Relaxed structures from a DFT study of P on In's site near the interface of HfO2 on In-terminated InP(001)

They can include metastable forms and reference structures, such as a clean host or a free molecule. Learned potentials proposed many of the starting structures, and made any amorphous part.

A periodic cell (H2Hf40In47O91P41, charge +1, net moment 1 μB), relaxed in r2SCAN:
221
Lattice="11.8136 0 0 0 11.8136 0 -0.8021 0.7051 27.9106" pbc="T T T"
O 1.331 1.626 0.211
In 9.145 5.606 0.173
In 11.683 8.825 0.241
H 9.551 10.482 0.182
In 5.285 9.281 0.255
In 8.751 0.17 0.608
In 11.548 3.131 0.759
In 2.728 0.137 1.14
P 7.156 4.514 1.49
P 10.036 7.504 1.644
P 4.009 7.565 1.628
P 1.329 4.859 1.664
P 4.304 1.931 1.839
P 6.928 10.564 1.769
P 1.034 10.373 1.985
P 10.012 1.709 2.139
In 5.638 6.074 2.99
In 8.463 9.019 3.112
In 2.642 3.35 3.234
In 11.552 6.102 3.218
In 5.589 0.227 3.327
In 2.643 8.93 3.339
In 8.422 3.229 3.351
In 11.495 0.16 3.475
P 7.032 7.526 4.619
P 1.243 1.734 4.728
P 4.2 4.727 4.684
P 10.002 4.685 4.727
P 9.931 10.434 4.726
P 4.078 10.532 4.748
P 7.036 1.688 4.82
P 1.129 7.539 4.809
In 2.627 0.21 6.243
In 8.541 0.165 6.213
In 5.552 3.203 6.225
In 11.491 3.173 6.179
In 2.681 6.1 6.222
In 8.511 6.132 6.2
In 5.584 9.016 6.16
In 11.455 9.053 6.235
P 4.09 1.719 7.702
P 10.027 1.658 7.669
P 1.149 4.65 7.669
P 7.036 4.656 7.717
P 4.104 7.6 7.713
P 9.996 7.566 7.695
P 1.135 10.539 7.696
P 7.066 10.489 7.662
In 8.538 3.143 9.126
In 5.594 12.008 9.076
In 2.601 3.199 9.164
In 5.535 6.107 9.212
In -0.229 6.21 9.186
In 2.515 8.97 9.208
In 8.553 9.039 9.17
In 11.483 11.999 9.19
P 10.054 4.643 10.544
P 4.104 10.532 10.524
P 7.043 1.648 10.605
P 1.121 1.728 10.656
P 3.953 4.725 10.716
P 7.053 7.597 10.664
P 10.032 10.486 10.67
P 0.915 7.803 10.794
In 5.477 3.128 11.971
In 8.615 6.103 12.011
In 8.528 11.934 12.044
In 2.624 11.978 11.954
In -0.29 3.304 12.113
In 5.547 9.122 12.053
In 2.369 6.271 12.172
P 10.002 1.717 13.437
P 7.029 4.572 13.4
P 10.904 9.438 13.408
P 4.082 1.615 13.59
P 4.057 7.728 13.569
P 1.265 10.42 13.566
P 7.03 10.518 13.605
P 0.911 4.808 13.792
P 10.021 7.395 13.818
In 2.783 3.439 14.743
In 5.565 6.096 14.742
In -0.215 12.143 14.704
In 8.297 2.935 14.841
O 10.457 10.101 14.845
In 8.168 8.762 15.021
In 5.736 12.144 15.098
In 2.996 9.346 15.198
O 3.977 5.039 15.594
In 11.067 5.958 15.797
O 7.22 1.519 15.921
O 9.491 4.335 15.88
O 7.028 7.147 15.892
O 4.502 10.623 16.049
O -0.297 7.96 16.636
H 2.192 9.083 16.701
O -0.223 11.793 16.711
O 2.503 3.066 16.808
O 8.729 9.075 17.041
Hf 10.777 9.854 17.018
O 0.974 5.634 17.151
Hf 3.139 5.093 17.442
O 5.071 1.156 17.592
O 7.01 3.639 17.693
Hf 8.939 4.096 17.786
O 3.011 7.101 17.843
O 6.846 11.245 17.76
O 9.113 2.05 17.904
O -0.047 2.805 17.945
O 10.279 5.772 17.903
Hf 7.186 7.371 17.89
Hf 4.861 10.867 17.985
Hf 7.109 1.528 18.142
Hf 3.398 2.007 18.244
Hf 0.988 7.537 18.22
O 4.41 3.845 18.349
O 5.876 8.815 18.265
O 9.788 11.103 18.274
Hf 10.908 1.086 18.416
O 5.488 6.311 18.371
O 0.475 9.525 18.393
O 2.934 11.773 18.413
Hf 0.088 4.536 18.809
O 7.859 5.604 18.96
Hf 8.123 10.185 19.012
O 2.06 4.831 19.217
O 8.543 7.998 19.329
Hf 4.253 7.657 19.429
Hf 5.992 4.554 19.461
O 3.997 9.76 19.526
O 9.943 4.162 19.597
O 0.462 11.891 19.596
Hf 1.875 10.43 19.68
O 6.312 2.578 19.834
O -0.192 6.827 19.866
O 2.14 8.192 19.921
O 7.743 12.263 19.875
Hf 9.539 6.332 20.018
O 3.098 2.466 20.155
O 10.405 1.485 20.487
O 4.166 5.627 20.496
O 6.818 9.807 20.605
O 9.509 10.139 20.587
O 5.015 12.092 20.629
O 0.326 4.036 20.785
Hf 2.333 4.289 21.182
O 0.552 9.888 21.337
Hf 10.974 11.461 21.26
Hf 6.778 1.391 21.402
O 4.86 7.999 21.378
Hf 4.993 10.213 21.431
Hf 10.249 3.286 21.475
O 6.501 4.981 21.481
O 2.838 11.076 21.472
O 9.32 5.215 21.722
Hf 1.004 7.782 21.721
Hf 3.396 1.245 21.761
O 8.253 2.726 22.034
Hf 8.223 9.891 22.11
O 1.993 2.66 22.315
Hf 5.022 6.125 22.337
O 1.833 5.969 22.358
O 5.031 2.077 22.515
O 8.232 7.966 22.476
O 6.72 11.391 22.585
O 0.449 12.259 22.608
O 9.682 11.211 22.828
O -0.459 7.71 22.928
O 3.934 4.51 23.044
O 2.311 8.746 22.971
O -0.596 3.367 23.228
Hf 7.873 4.607 23.165
Hf 1.64 10.676 23.266
O 4.625 10.188 23.411
O 2.747 0.735 23.746
O 6.533 6.059 23.844
Hf 0.769 2.057 23.914
O 4.035 6.784 24.125
O 8.045 9.839 24.245
O 6.575 3.269 24.321
O 9.099 5.943 24.301
O -0.049 10.012 24.289
Hf 4.627 2.993 24.406
Hf 2.222 5.663 24.418
Hf 8.054 7.741 24.472
O 8.984 3.438 24.573
Hf 6.255 10.88 24.609
O 10.852 0.902 24.739
O 2.199 3.582 24.677
O 0.183 5.895 24.802
O 6 8.46 24.755
Hf 3.744 8.795 24.785
Hf 9.888 10.796 24.807
O 5.236 0.901 24.924
Hf -0.109 8.036 24.911
O 2.466 10.358 25.122
Hf 10.429 4.672 25.203
O 1.968 7.6 25.278
O 7.969 12.027 25.251
O 9.8 8.57 25.377
Hf 7.838 2.142 25.602
Hf 5.505 6.542 25.712
O -0.062 3.222 25.841
Hf 3.412 12.081 25.776
O 1.443 1.214 25.907
O 4.979 4.607 25.936
O 4.847 10.427 26.096
O 3.729 2.377 26.381
O 7.363 6.87 26.372
Hf -0.609 1.195 26.638
O 4.187 7.765 26.641
Hf 1.861 3.262 26.672
O 2.235 5.226 26.672
O 10.675 11.066 26.744
O 9.417 2.021 26.946
O 9.809 5.054 27.136
O 0.202 8.202 27.059
O 6.746 2.257 27.287
In 2.002 7.166 27.511
O 3.139 11.593 27.742
In 5.134 3.474 27.806

A periodic cell (H2Hf40In47O91P41, charge +2), relaxed in r2SCAN:
221
Lattice="11.8136 0 0 0 11.8136 0 -0.8021 0.7051 27.9106" pbc="T T T"
H 9.482 10.478 0.102
O 1.34 1.623 0.211
In 9.133 5.603 0.18
In 11.669 8.825 0.237
In 5.269 9.244 0.22
In 8.709 0.151 0.604
In 11.503 3.084 0.728
In 2.726 0.13 1.129
P 7.14 4.503 1.511
P 3.989 7.554 1.642
P 1.28 4.82 1.664
P 10.019 7.5 1.657
P 6.894 10.533 1.775
P 4.296 1.917 1.866
P 1.025 10.372 1.995
P 9.979 1.675 2.146
In 5.602 6.053 2.995
In 8.425 8.993 3.115
In 2.602 3.327 3.229
In 11.515 6.062 3.216
In 5.566 0.2 3.336
In 2.621 8.92 3.342
In 8.395 3.195 3.358
In 11.47 0.142 3.48
P 6.98 7.511 4.647
P 4.153 4.71 4.701
P 9.896 10.413 4.731
P 1.198 1.728 4.758
P 7.007 1.662 4.845
P 9.965 4.652 4.761
P 1.093 7.519 4.8
P 4.055 10.511 4.784
In 2.603 0.212 6.243
In 11.443 3.141 6.224
In 5.509 3.181 6.224
In 2.627 6.09 6.217
In 8.44 6.086 6.2
In 5.548 8.998 6.206
In 11.419 9.021 6.209
In 8.51 11.944 6.221
P 9.982 1.597 7.726
P 4.052 1.714 7.729
P 6.972 4.627 7.749
P 1.109 4.658 7.713
P 9.936 7.557 7.68
P 1.071 10.537 7.685
P 7.049 10.472 7.717
P 4.019 7.578 7.762
In 8.462 3.085 9.142
In 5.557 12.004 9.097
In 2.565 3.191 9.19
In 5.464 6.077 9.238
In 11.384 6.105 9.156
In 8.49 8.961 9.196
In 2.524 9.101 9.185
In 11.488 11.985 9.232
P 7.029 1.576 10.65
P 9.966 4.569 10.581
P 4.067 10.56 10.582
P 1.098 1.726 10.68
P 6.981 7.556 10.674
P 3.894 4.71 10.776
P 0.889 7.726 10.809
P 10.117 10.309 10.795
In 5.447 3.078 12.032
In 8.573 6.099 12.026
In 2.539 11.963 12.027
In -0.336 3.256 12.139
P 11.387 8.987 12.148
In 5.538 9.128 12.061
In 8.502 11.872 12.161
In 2.377 6.206 12.358
P 1.051 10.23 13.32
P 7.02 4.549 13.411
P 9.985 1.674 13.453
P 10.148 7.576 13.461
P 4.021 1.59 13.645
P 4.1 7.693 13.589
P 6.954 10.507 13.643
P 0.849 4.761 13.841
In 11.308 11.782 14.648
In 2.76 3.438 14.819
In 5.65 6.096 14.825
In 8.315 2.937 14.86
In 8.388 8.907 14.985
In 3.034 9.204 15.243
O 10.13 10.158 15.185
In 5.696 12.153 15.181
O 3.98 5.065 15.585
O 9.518 4.396 15.839
In 11.139 5.964 15.806
O 7.158 7.187 15.826
O 7.248 1.5 15.9
O 4.482 10.556 16.074
H 1.866 9.365 16.455
O -0.337 7.901 16.674
O -0.152 11.77 16.697
O 2.528 3.121 16.865
Hf 10.743 9.824 17.049
O 1.045 5.635 17.137
O 8.646 9 17.142
O 5.095 1.153 17.517
Hf 3.233 5.168 17.478
O 7.057 3.632 17.651
Hf 8.988 4.095 17.763
O 3.028 7.228 17.758
Hf 7.237 7.401 17.849
O 6.852 11.242 17.764
O 9.15 2.046 17.855
O -0.031 2.812 17.917
O 10.349 5.748 17.901
Hf 4.874 10.863 18.004
Hf 7.15 1.528 18.127
Hf 3.444 2.022 18.246
Hf 10.96 1.057 18.346
O 5.456 6.284 18.259
Hf 1.004 7.505 18.265
O 5.878 8.794 18.289
O 0.613 9.496 18.337
O 9.784 11.111 18.281
O 4.452 3.846 18.355
O 2.971 11.793 18.433
Hf 0.131 4.521 18.794
O 7.884 5.613 18.899
Hf 8.129 10.176 19.024
O 2.089 4.966 19.232
Hf 6.037 4.577 19.433
Hf 4.282 7.665 19.419
O 8.527 7.974 19.391
O 4.003 9.764 19.532
O 9.964 4.162 19.588
O 0.476 11.874 19.572
Hf 1.896 10.427 19.677
O 6.342 2.596 19.804
O -0.196 6.855 19.907
O 2.182 8.146 19.948
O 7.761 12.279 19.867
Hf 9.557 6.326 20.021
O 3.108 2.498 20.146
O 10.431 1.486 20.46
O 4.231 5.657 20.465
O 6.826 9.829 20.613
O 9.521 10.137 20.59
O 5.03 12.108 20.603
O 0.368 4.017 20.757
Hf 2.365 4.313 21.183
Hf 10.982 11.476 21.24
O 0.573 9.893 21.325
Hf 6.796 1.409 21.384
O 4.887 8.02 21.374
Hf 5.002 10.229 21.432
Hf 10.271 3.274 21.454
O 6.541 5.006 21.463
O 2.862 11.089 21.48
Hf 3.409 1.262 21.75
O 9.348 5.219 21.721
Hf 1.009 7.792 21.726
O 8.274 2.737 22.02
Hf 8.233 9.905 22.116
O 2.021 2.681 22.315
Hf 5.059 6.146 22.328
O 1.84 5.977 22.361
O 5.046 2.09 22.503
O 8.233 7.985 22.497
O 6.733 11.42 22.582
O 0.46 12.272 22.594
O 9.701 11.217 22.824
O -0.45 7.725 22.944
O 3.959 4.527 23.011
O 2.326 8.76 22.976
O -0.572 3.374 23.208
Hf 7.898 4.622 23.154
Hf 1.651 10.692 23.261
O 4.648 10.205 23.412
O 2.757 0.749 23.741
O 6.545 6.061 23.845
Hf 0.785 2.071 23.899
O 4.044 6.793 24.124
O 6.596 3.28 24.322
O 9.109 5.962 24.306
O 8.047 9.864 24.257
O -0.036 10.032 24.297
Hf 4.647 3.008 24.393
Hf 2.229 5.681 24.413
Hf 8.059 7.76 24.483
O 9.012 3.452 24.559
Hf 6.267 10.924 24.604
O 10.86 0.916 24.733
O 2.222 3.603 24.677
O 0.197 5.911 24.812
O 6.003 8.457 24.755
Hf 3.76 8.811 24.769
Hf 9.897 10.813 24.803
O 5.234 0.93 24.917
Hf -0.101 8.057 24.914
O 2.482 10.372 25.116
Hf 10.438 4.696 25.206
O 7.984 12.07 25.241
O 1.979 7.617 25.284
O 9.808 8.593 25.387
Hf 7.869 2.176 25.61
Hf 5.508 6.556 25.71
O -0.05 3.241 25.837
Hf 3.417 12.097 25.772
O 1.453 1.228 25.901
O 4.988 4.617 25.934
O 4.866 10.453 26.089
O 3.734 2.39 26.399
O 7.36 6.878 26.384
Hf -0.593 1.203 26.627
Hf 1.864 3.279 26.667
O 2.246 5.239 26.689
O 4.198 7.8 26.654
O 10.674 11.082 26.757
O 9.449 2.064 26.966
O 9.793 5.06 27.137
O 0.203 8.207 27.073
O 6.756 2.268 27.293
In 2.011 7.182 27.499
O 3.133 11.578 27.737
In 5.127 3.474 27.798

A periodic cell (H2Hf40In47O91P41, charge +2), relaxed in r2SCAN:
221
Lattice="11.8136 0 0 0 11.8136 0 -0.8021 0.7051 27.9106" pbc="T T T"
H 9.49 10.479 0.111
O 1.343 1.626 0.202
In 9.136 5.61 0.182
In 11.698 8.824 0.248
In 5.287 9.282 0.25
In 8.728 0.16 0.611
In 11.541 3.116 0.766
In 2.736 0.138 1.141
P 7.166 4.494 1.516
P 4.019 7.558 1.639
P 1.326 4.835 1.687
P 10.051 7.492 1.662
P 6.923 10.546 1.798
P 4.321 1.908 1.875
P 1.056 10.362 2.001
P 10.012 1.682 2.146
In 5.644 6.059 3.004
In 8.467 8.995 3.126
In 11.551 6.07 3.247
In 2.638 3.321 3.253
In 5.591 0.201 3.371
In 8.433 3.201 3.379
In 2.66 8.917 3.365
In 11.499 0.137 3.484
P 4.205 4.703 4.696
P 7.046 7.503 4.651
P 9.935 10.413 4.741
P 1.242 1.699 4.764
P 10.011 4.643 4.79
P 1.127 7.529 4.829
P 4.097 10.5 4.819
P 7.059 1.652 4.864
In 11.491 3.104 6.243
In 5.558 3.179 6.233
In 2.682 6.079 6.219
In 8.515 6.111 6.242
In 5.631 8.99 6.223
In 2.618 0.18 6.288
In 11.449 9.039 6.254
In 8.564 11.936 6.257
P 4.107 1.691 7.725
P 1.161 4.624 7.68
P 7.039 4.618 7.748
P 4.107 7.566 7.727
P 10.008 7.564 7.75
P 10.051 1.551 7.783
P 7.148 10.442 7.769
P 1.115 10.503 7.761
In 8.539 3.094 9.145
In 5.616 11.98 9.089
In 2.614 3.181 9.164
In 5.516 6.063 9.219
In -0.208 6.182 9.191
In 2.528 8.929 9.223
In 8.591 8.956 9.326
In 11.532 11.923 9.353
P 10.04 4.635 10.524
P 4.096 10.523 10.518
P 7.062 1.599 10.641
P 1.127 1.757 10.703
P 3.954 4.684 10.746
P 6.983 7.567 10.708
P 0.925 7.771 10.809
P 10.143 10.306 11.14
In 2.655 12.003 11.936
In 5.476 3.084 11.996
In 8.569 6.061 11.975
In -0.318 3.34 12.121
In 5.511 9.141 12.081
In 2.372 6.247 12.182
In 8.482 11.936 12.185
P 10.92 9.464 13.192
P 9.973 1.785 13.448
P 7.004 4.571 13.408
P 1.205 10.402 13.455
P 4.044 1.615 13.632
P 4.032 7.724 13.581
P 9.993 7.47 13.663
P 6.929 10.545 13.664
P 0.881 4.828 13.807
O 10.349 10.189 14.512
In -0.244 12.151 14.621
In 2.744 3.454 14.764
In 5.557 6.106 14.752
In 8.277 2.974 14.87
In 8.163 8.788 14.971
In 2.963 9.3 15.214
In 5.674 12.181 15.186
O 3.963 5.045 15.586
In 11.087 5.989 15.766
O 7.229 1.527 15.918
O 9.482 4.411 15.858
O 7.043 7.161 15.864
O 4.444 10.601 16.071
O -0.281 7.983 16.552
O -0.267 11.768 16.621
H 2.064 9.187 16.672
O 2.497 3.09 16.826
O 8.766 9.108 16.969
Hf 10.777 9.868 16.989
O 0.985 5.653 17.137
O 5.069 1.161 17.532
Hf 3.161 5.122 17.451
O 7.022 3.658 17.674
O 6.839 11.254 17.75
Hf 8.949 4.127 17.77
O 3.005 7.146 17.806
O 9.115 2.072 17.878
O -0.058 2.815 17.917
O 10.297 5.802 17.884
Hf 7.176 7.378 17.865
Hf 4.854 10.868 17.996
Hf 7.117 1.543 18.129
Hf 3.409 2.021 18.238
Hf 0.973 7.543 18.202
O 4.422 3.852 18.34
O 5.472 6.312 18.331
O 5.873 8.821 18.253
O 9.8 11.105 18.259
Hf 10.901 1.096 18.395
O 0.423 9.519 18.384
O 2.937 11.787 18.419
Hf 0.098 4.544 18.789
O 7.859 5.626 18.944
Hf 8.125 10.2 19.004
O 2.066 4.868 19.209
O 8.547 8.021 19.278
Hf 4.248 7.664 19.42
Hf 5.999 4.567 19.453
O 3.989 9.761 19.521
O 9.949 4.191 19.576
O 0.455 11.892 19.559
Hf 1.866 10.435 19.675
O 6.312 2.587 19.812
O -0.194 6.838 19.858
O 2.127 8.2 19.894
O 7.751 12.277 19.856
Hf 9.543 6.351 20.006
O 3.105 2.483 20.145
O 10.408 1.497 20.449
O 4.179 5.644 20.475
O 6.821 9.817 20.59
O 9.504 10.15 20.574
O 5.018 12.096 20.599
O 0.333 4.035 20.759
Hf 2.337 4.297 21.174
Hf 10.97 11.474 21.244
O 0.548 9.9 21.32
Hf 6.78 1.403 21.389
O 4.86 8.01 21.364
Hf 4.996 10.221 21.422
Hf 10.252 3.298 21.456
O 6.507 4.989 21.469
O 2.834 11.086 21.454
O 9.326 5.228 21.706
Hf 1.005 7.789 21.712
Hf 3.398 1.254 21.75
O 8.258 2.735 22.014
Hf 8.223 9.901 22.104
O 1.997 2.667 22.302
O 1.833 5.976 22.346
Hf 5.028 6.131 22.33
O 5.038 2.078 22.502
O 8.232 7.976 22.469
O 6.721 11.404 22.568
O 0.446 12.267 22.589
O 9.69 11.21 22.818
O -0.453 7.72 22.921
O 3.943 4.513 23.022
O 2.316 8.759 22.951
O -0.593 3.36 23.198
Hf 7.882 4.615 23.159
Hf 1.637 10.684 23.257
O 4.634 10.196 23.4
O 2.744 0.738 23.731
O 6.534 6.06 23.836
Hf 0.768 2.063 23.9
O 4.035 6.786 24.118
O 8.04 9.85 24.239
O 6.586 3.273 24.315
O 9.099 5.953 24.297
O -0.046 10.021 24.286
Hf 4.638 3.001 24.402
Hf 2.217 5.673 24.41
Hf 8.051 7.75 24.468
O 8.997 3.449 24.564
Hf 6.254 10.902 24.602
O 10.854 0.902 24.733
O 2.205 3.591 24.665
O 5.997 8.456 24.747
O 0.179 5.903 24.799
Hf 3.749 8.801 24.772
Hf 9.889 10.803 24.804
O 5.226 0.914 24.912
Hf -0.11 8.044 24.907
O 2.471 10.364 25.108
Hf 10.423 4.689 25.222
O 7.971 12.049 25.23
O 1.968 7.611 25.262
O 9.799 8.58 25.37
Hf 7.856 2.157 25.605
Hf 5.505 6.545 25.708
O -0.061 3.229 25.823
Hf 3.407 12.088 25.77
O 1.445 1.22 25.894
O 4.988 4.607 25.937
O 4.854 10.437 26.089
O 3.727 2.386 26.387
O 7.361 6.873 26.374
Hf -0.603 1.198 26.631
O 4.183 7.772 26.636
Hf 1.859 3.271 26.657
O 2.233 5.237 26.664
O 10.675 11.07 26.752
O 9.432 2.04 26.949
O 9.807 5.059 27.149
O 0.21 8.203 27.057
O 6.749 2.254 27.286
In 2.019 7.178 27.501
O 3.137 11.59 27.734
In 5.134 3.467 27.812

A periodic cell (H2Hf40In47O91P41, charge +2), relaxed in r2SCAN:
221
Lattice="11.8136 0 0 0 11.8136 0 -0.8021 0.7051 27.9106" pbc="T T T"
O 1.333 1.593 0.213
In 9.125 5.593 0.166
In 11.611 8.814 0.223
In 5.233 9.142 0.168
In 8.59 0.08 0.611
In 11.396 2.991 0.655
In 2.71 0.079 1.107
P 7.115 4.489 1.49
P 1.18 4.735 1.627
P 3.927 7.506 1.637
P 9.974 7.482 1.654
P 4.261 1.883 1.844
P 6.813 10.445 1.774
P 0.986 10.339 1.968
P 9.9 1.595 2.126
In 5.534 5.995 2.975
In 8.358 8.932 3.121
In 2.527 3.26 3.19
In 11.453 6.002 3.191
In 5.495 0.143 3.317
In 8.334 3.136 3.329
In 2.549 8.867 3.322
In 11.41 11.894 3.453
P 6.903 7.443 4.632
P 1.128 1.665 4.734
P 4.079 4.643 4.665
P 9.894 4.591 4.732
P 9.839 10.354 4.71
P 6.937 1.609 4.813
P 1.023 7.463 4.77
P 3.978 10.454 4.762
In 5.441 3.127 6.191
In 11.358 3.064 6.192
In 2.551 6.021 6.172
In 8.364 6.014 6.178
In 5.455 8.927 6.18
In 11.339 8.943 6.19
In 8.432 11.881 6.177
In 2.52 11.958 6.223
P 1.011 4.604 7.65
P 9.853 7.479 7.649
P 9.878 1.533 7.698
P 3.983 1.657 7.69
P 6.895 4.563 7.737
P 3.936 7.488 7.736
P 6.977 10.394 7.657
P 0.992 10.462 7.665
In 5.517 11.948 9.02
In 8.378 3.024 9.143
In 2.488 3.165 9.1
In 11.303 6.032 9.134
In 5.386 6.009 9.235
In 8.402 8.889 9.156
In 2.387 8.954 9.154
In 11.324 11.854 9.188
P 0.956 1.708 10.536
P 4.056 10.418 10.46
P 6.949 1.486 10.649
P 9.877 4.511 10.581
P 6.908 7.489 10.658
P 3.783 4.641 10.762
P 0.741 7.63 10.78
P 9.987 10.173 10.759
In 2.464 11.893 11.614
In 5.332 2.991 11.976
In 11.429 3.231 12.13
In 8.435 5.992 12.053
In 5.518 9.077 12.08
In 8.486 11.792 12.141
P 11.277 8.905 12.178
In 2.31 6.23 12.338
P 9.972 1.614 13.418
P 6.848 4.454 13.441
P 10.023 7.461 13.436
P 4.001 7.758 13.586
P 6.935 10.499 13.67
P 0.809 4.753 13.827
P 3.934 1.539 13.951
P 2.293 11.798 14.059
In -0.279 12.027 14.747
In 8.331 2.942 14.829
In 5.597 6.184 14.81
In 2.717 3.538 14.899
In 8.522 8.966 14.934
O 10.437 10.241 15.079
In 3.088 9.549 15.152
In 5.796 12.12 15.341
O 3.958 5.134 15.617
O 9.51 4.395 15.813
In 11.137 6.014 15.791
O 7.138 7.219 15.8
O 7.339 1.514 15.95
H 1.653 9.128 15.984
O 4.584 10.537 16.234
O -0.343 7.931 16.707
O -0.065 11.871 16.781
O 2.533 3.18 16.936
Hf 10.846 9.891 16.999
O 1.078 5.689 17.138
O 8.726 9.062 17.055
Hf 3.276 5.229 17.526
O 5.15 1.193 17.556
O 7.088 3.657 17.687
Hf 9.02 4.122 17.751
O 3.062 7.283 17.794
Hf 7.25 7.434 17.807
O 6.917 11.282 17.785
O 9.189 2.084 17.9
O -0.029 2.865 17.921
O 10.369 5.762 17.864
Hf 4.943 10.918 18.147
Hf 7.206 1.562 18.17
Hf 3.489 2.063 18.268
O 5.477 6.314 18.257
Hf 1.04 7.55 18.256
O 5.93 8.824 18.326
O 0.72 9.555 18.275
O 9.843 11.136 18.261
Hf 10.992 1.108 18.397
O 4.494 3.882 18.374
O 3.015 11.832 18.481
Hf 0.159 4.574 18.791
O 7.911 5.663 18.885
Hf 8.205 10.185 19.003
O 2.111 5.017 19.256
O 8.58 8.025 19.321
Hf 6.083 4.608 19.434
Hf 4.318 7.692 19.441
O 9.992 4.22 19.59
O 4.027 9.774 19.583
O 0.509 11.902 19.612
Hf 1.927 10.452 19.694
O 6.369 2.626 19.833
O -0.182 6.882 19.888
O 7.821 12.315 19.899
Hf 9.576 6.365 20.011
O 2.194 8.178 19.971
O 3.145 2.541 20.162
O 10.469 1.525 20.497
O 4.255 5.708 20.47
O 6.864 9.864 20.592
O 9.566 10.153 20.588
O 5.065 12.111 20.554
O 0.392 4.049 20.76
Hf 2.387 4.342 21.197
O 0.603 9.917 21.341
Hf 11.013 11.501 21.26
Hf 6.834 1.436 21.395
O 4.923 8.054 21.407
Hf 10.305 3.326 21.459
O 6.563 5.039 21.466
Hf 5.043 10.249 21.457
O 2.902 11.111 21.505
O 9.364 5.26 21.718
Hf 1.034 7.808 21.735
Hf 3.43 1.284 21.751
O 8.3 2.772 22.018
Hf 8.255 9.929 22.099
O 2.038 2.697 22.319
Hf 5.077 6.169 22.34
O 1.862 5.997 22.383
O 5.071 2.089 22.505
O 8.252 8.007 22.476
O 6.731 11.427 22.572
O 0.489 12.292 22.613
O 9.706 11.249 22.82
O -0.44 7.743 22.94
O 3.985 4.537 23.005
O 2.331 8.766 23.008
O -0.543 3.419 23.221
Hf 7.915 4.643 23.15
Hf 1.679 10.713 23.272
O 4.655 10.231 23.429
O 2.783 0.776 23.752
O 6.562 6.076 23.85
Hf 0.81 2.096 23.909
O 4.053 6.806 24.147
O 8.054 9.886 24.244
O 6.617 3.294 24.332
O 9.128 5.982 24.296
O -0.02 10.059 24.3
Hf 4.666 3.022 24.398
Hf 2.246 5.695 24.444
O 9.033 3.467 24.542
Hf 8.071 7.779 24.465
Hf 6.282 10.952 24.603
O 10.873 0.935 24.728
O 2.249 3.615 24.693
O 6.018 8.463 24.733
O 0.218 5.936 24.815
Hf 3.777 8.828 24.78
Hf 9.9 10.829 24.793
O 5.253 0.95 24.921
Hf -0.084 8.083 24.904
O 2.496 10.387 25.126
Hf 10.46 4.709 25.183
O 8.01 12.11 25.209
O 1.997 7.63 25.34
O 9.819 8.62 25.361
Hf 7.905 2.205 25.621
Hf 5.527 6.579 25.719
O -0.027 3.26 25.844
Hf 3.44 12.108 25.778
O 1.465 1.235 25.903
O 4.993 4.634 25.927
O 4.89 10.473 26.078
O 3.746 2.394 26.409
O 7.38 6.905 26.372
Hf -0.577 1.196 26.619
Hf 1.868 3.274 26.691
O 2.254 5.236 26.706
O 4.261 7.862 26.675
O 10.646 11.091 26.759
O 9.499 2.126 26.971
O 9.764 5.059 27.103
O 0.138 8.186 27.071
O 6.759 2.264 27.29
In 1.905 7.138 27.545
O 3.132 11.535 27.727
In 5.127 3.476 27.789
H 8.549 11.183 27.852
